Computed properties of RbTiOSe (Pmm2)

The formula and the starting structure were drawn at random, so another structure may well be more stable.

PBEsol: plane-wave DFT (GPAW), gave the structure
SevenNet-0: machine-learned potential, relaxed for itself
r2SCAN: meta-GGA DFT (VASP), at the PBEsol geometry

Computing times, on virtual CPUs of a shared server
Method | k-points | One run
PBEsol (GPAW) | 11×9×6 | 2.6 min on 8 CPUs
r2SCAN (VASP) | 11×9×6 | not given
HSE06 (VASP) | 6×5×3 | not given
SevenNet-0 | n/a | under 1 s on 1 CPU
One run is the wall time to compute the 4-atom cell from scratch, at fixed geometry with those k-points, plus any analysis of its bands, orbitals and charges, which differs between methods.

The density of states is a broadened average over interpolated bands, and can be 20% or more from the value at the Fermi level itself. The Fermi velocity is from interpolated bands, which at times puts it 10 to 20% too low. Bulk RbTiOSe was computed with parallel spins. At its relaxed geometry under PBEsol, the lower of two antiparallel starts ends within 15 meV per magnetic atom, so the true order is left open.

Property | Method and value
Band gap (eV) | PBEsol gives 0.00, r2SCAN gives 0.17
Formation energy (eV/atom) | PBEsol gives −1.536, SevenNet-0 gives −1.665
Spin moment per atom (μB) | PBEsol gives 0.25, r2SCAN gives 0.25
Volume per atom (Å³) | PBEsol gives 24.67, SevenNet-0 gives 25.77
Bulk modulus (GPa) | SevenNet-0 gives 35
Density of states at E_F (states/eV per atom) | PBEsol gives 0.50
Mean Fermi velocity (10⁵ m/s) | PBEsol gives 1.9

It has no band gap in PBEsol, and the states at the Fermi level are mainly Ti d.

At 0 K, SevenNet-0 finds no imaginary vibration in a supercell of 16 atoms.

data_RbTiOSe
_symmetry_space_group_name_H-M 'Pmm2'
_symmetry_Int_Tables_number 25
_cell_length_a 3.525
_cell_length_b 4.317
_cell_length_c 6.487
_cell_angle_alpha 90
_cell_angle_beta 90
_cell_angle_gamma 90
loop_
_atom_site_label
_atom_site_fract_x
_atom_site_fract_y
_atom_site_fract_z
O1 0.5 0 0.8465
Ti1 0 0 0.962
Se1 0 0.5 0.1476
Rb1 0.5 0.5 0.5737